Relaxed surfaces of Hf2Co2H (Cmce)

Miller indices refer to the conventional cell with roughly a = 6.2 Å, b = 9.2 Å, c = 4.5 Å. A slab's termination, or an adsorbate's site, needn't be the most stable one. Unless it was free, the lattice is the bulk crystal's, which may come from another functional.

A (010) slab (16 Co, 8 H and 16 Hf atoms, net moment 0.1 μB), relaxed in PBEsol with the first 20 atoms held:
40
Lattice="4.3199 0 0 0 6.1457 0 0 0 32.6994" pbc="T T F"
H 2.16 0 12.216
H 0 3.073 12.216
Hf 3.24 1.536 13.38
Hf 3.24 4.609 13.38
Co 1.07 0 13.632
Co 1.09 3.073 13.632
Co 3.23 0 15.516
Co 3.25 3.073 15.516
Hf 1.08 1.536 15.768
Hf 1.08 4.609 15.768
H 0 0 16.932
H 2.16 3.073 16.932
Hf 3.24 1.536 18.096
Hf 3.24 4.609 18.096
Co 1.09 0 18.348
Co 1.07 3.073 18.348
Co 3.25 0 20.232
Co 3.23 3.073 20.232
Hf 1.08 1.536 20.483
Hf 1.08 4.609 20.483
H 0.135 0 7.684
H 2.025 3.073 7.684
Hf 3.24 1.536 8.647
Hf 3.24 4.609 8.647
Co 1.112 0 8.986
Co 1.048 3.073 8.986
Co 3.225 0 10.737
Co 3.254 3.073 10.737
Hf 1.08 1.536 11.041
Hf 1.08 4.609 11.041
H 2.16 0 21.636
H 4.319 3.073 21.636
Hf 3.24 1.536 22.84
Hf 3.24 4.609 22.84
Co 1.071 0 23.05
Co 1.089 3.073 23.05
Co 3.243 0 24.833
Co 3.236 3.073 24.833
Hf 1.08 1.536 25.185
Hf 1.08 4.609 25.185

A (010) slab (16 Co, 8 H and 16 Hf atoms), relaxed in PBEsol:
40
Lattice="4.3199 0 0 0 6.1457 0 0 0 33.8636" pbc="T T F"
H 2.077 3.073 7.663
Hf 3.28 1.528 8.663
Hf 3.28 4.618 8.663
Co 1.078 3.073 8.944
Co 1.116 0 9.066
Co 3.303 3.073 10.695
Co 3.306 0 10.86
Hf 1.121 1.548 11.031
Hf 1.121 4.598 11.031
H 2.175 0 12.216
H 0.004 3.073 12.213
Hf 3.221 1.548 13.373
Hf 3.221 4.597 13.373
Co 1.039 0 13.599
Co 1.042 3.073 13.674
Co 3.199 0 15.486
Co 3.213 3.073 15.531
Hf 1.051 1.532 15.766
Hf 1.051 4.613 15.766
H 4.286 0 16.934
H 2.126 3.073 16.931
Hf 3.212 1.541 18.098
Hf 3.212 4.605 18.098
Co 1.055 0 18.333
Co 1.041 3.073 18.38
Co 3.203 0 20.189
Co 3.201 3.073 20.267
Hf 1.062 1.524 20.491
Hf 1.062 4.622 20.491
H 0.017 3.073 21.648
H 2.166 0 21.652
Hf 3.283 1.525 22.833
Hf 3.283 4.621 22.833
Co 1.148 3.073 23.003
Co 1.146 0 23.169
Co 3.278 3.073 24.798
Co 3.241 0 24.921
Hf 1.122 1.545 25.201
Hf 1.122 4.601 25.201
H 4.24 0 26.201

A (001) slab (24 Co, 12 H and 24 Hf atoms), relaxed in PBEsol:
60
Lattice="6.1457 0 0 0 9.4318 0 0 0 27.9596" pbc="T T F"
H 3.073 4.647 7.648
Hf 1.547 3.421 8.575
Hf 4.598 3.421 8.575
Hf 1.528 8.158 8.557
Hf 4.618 8.158 8.557
Co 3.073 5.905 8.735
Co 0 1.104 8.807
Co 3.073 1.281 8.753
Co 0 6.026 8.764
H 0 4.517 9.612
H 3.073 9.242 9.633
Co 3.073 3.347 10.64
Co 0 8.072 10.642
Co 0 3.241 10.714
Hf 1.524 5.831 10.737
Hf 4.622 5.831 10.737
Co 3.073 7.915 10.655
Hf 1.547 1.107 10.751
Hf 4.599 1.107 10.751
H 3.073 4.719 11.846
H 0 9.419 11.845
Co 0 1.391 12.935
Co 3.073 1.461 12.931
Hf 1.531 3.544 12.901
Hf 4.615 3.544 12.901
Co 3.073 6.105 12.94
Co 0 6.169 12.92
Hf 1.545 8.253 12.896
Hf 4.6 8.253 12.896
H 0 4.719 13.989
H 3.073 9.429 13.971
Co 0 3.255 15.029
Co 3.073 3.325 15.025
Co 0 8.043 15.019
Co 3.073 7.979 15.04
Hf 1.542 1.172 15.059
Hf 4.604 1.172 15.059
Hf 1.527 5.895 15.063
Hf 4.618 5.895 15.063
H 3.073 4.729 16.115
H 0 9.429 16.114
Co 3.073 1.475 17.246
Hf 1.526 3.609 17.209
Hf 4.619 3.609 17.209
Hf 1.549 8.317 17.223
Hf 4.597 8.317 17.223
Co 0 1.369 17.32
Co 3.073 6.076 17.318
Co 0 6.232 17.304
H 3.073 0.198 18.348
H 0 4.905 18.326
Co 0 3.435 19.207
Co 3.073 3.612 19.153
Co 3.073 8.122 19.196
Co 0 8.242 19.225
Hf 1.525 1.295 19.385
Hf 4.62 1.295 19.385
Hf 1.545 5.989 19.402
Hf 4.601 5.989 19.402
H 0 0.069 20.312

A (111) slab (32 Co, 16 H and 32 Hf atoms, net moment 0.3 μB), relaxed in PBEsol:
80
Lattice="7.512 0 0 2.4842 10.0722 0 0 0 28.2377" pbc="T T F"
H 3.501 8.919 7.439
H 2.473 4.108 7.657
Hf 6.859 0.043 8.043
Hf 4.324 5.17 8.035
Co 5.395 2.671 8.302
Co 2.955 7.637 8.29
Hf 3.018 2.264 8.715
Hf 8.062 7.23 8.713
Co 1.99 4.908 8.977
Co 7.053 9.871 9.005
Hf 7.003 4.276 9.403
Hf 4.502 9.327 9.393
Co 0.694 1.524 9.634
Co 5.699 6.598 9.634
Hf 5.625 1.535 10.442
Co 4.444 4.211 10.398
Co 9.469 9.216 10.427
Hf 3.135 6.585 10.514
H 3.736 2.6 10.757
H 7.522 2.642 10.832
H 8.75 7.624 10.771
H 5.028 7.695 10.837
Co 3.086 1.008 11.118
Co 8.117 6.009 11.069
Hf 1.902 3.671 11.233
Hf 6.912 8.71 11.225
Hf 0.667 0.83 12.058
Co 6.912 3.605 12.111
Hf 5.689 5.863 12.053
Co 4.402 8.664 12.102
Co 5.7 0.282 12.813
Co 3.199 5.291 12.831
Hf 4.418 3.025 12.882
Hf 9.406 8.071 12.899
Hf 3.18 0.225 13.725
Hf 8.187 5.26 13.708
Co 1.902 2.952 13.772
Co 6.9 8.002 13.775
H 1.301 1.322 14.121
H 5.052 1.32 14.118
H 2.549 6.348 14.12
H 6.3 6.346 14.116
Hf 6.926 2.408 14.53
Co 5.699 4.716 14.466
Hf 4.421 7.443 14.513
Co 3.186 9.739 14.463
Hf 8.191 9.67 15.339
Co 4.402 2.377 15.407
Hf 3.184 4.643 15.355
Co 1.901 7.386 15.425
Co 8.201 4.063 16.127
Co 5.684 9.077 16.136
Hf 1.912 1.805 16.185
Hf 6.934 6.838 16.179
Hf 5.699 3.997 17.004
Hf 3.173 9.03 17.012
Co 4.515 6.66 17.12
Co 6.996 1.659 17.169
H 7.591 5.026 17.406
H 5.058 10.046 17.401
H 6.363 0.044 17.467
H 3.865 5.068 17.481
Hf 4.466 1.083 17.724
Co 3.157 3.457 17.839
Hf 1.976 6.133 17.796
Co 8.129 8.524 17.811
Co 1.902 1.07 18.604
Co 6.908 6.144 18.604
Hf 8.11 3.392 18.835
Hf 5.583 8.413 18.844
Co 3.032 7.869 19.233
Co 5.611 2.76 19.26
Hf 7.051 0.438 19.525
Hf 4.583 5.404 19.523
Co 4.646 0.031 19.947
Co 2.206 4.997 19.935
Hf 3.277 2.498 20.203
Hf 8.254 7.625 20.194
H 5.128 3.56 20.581
H 6.585 8.822 20.799
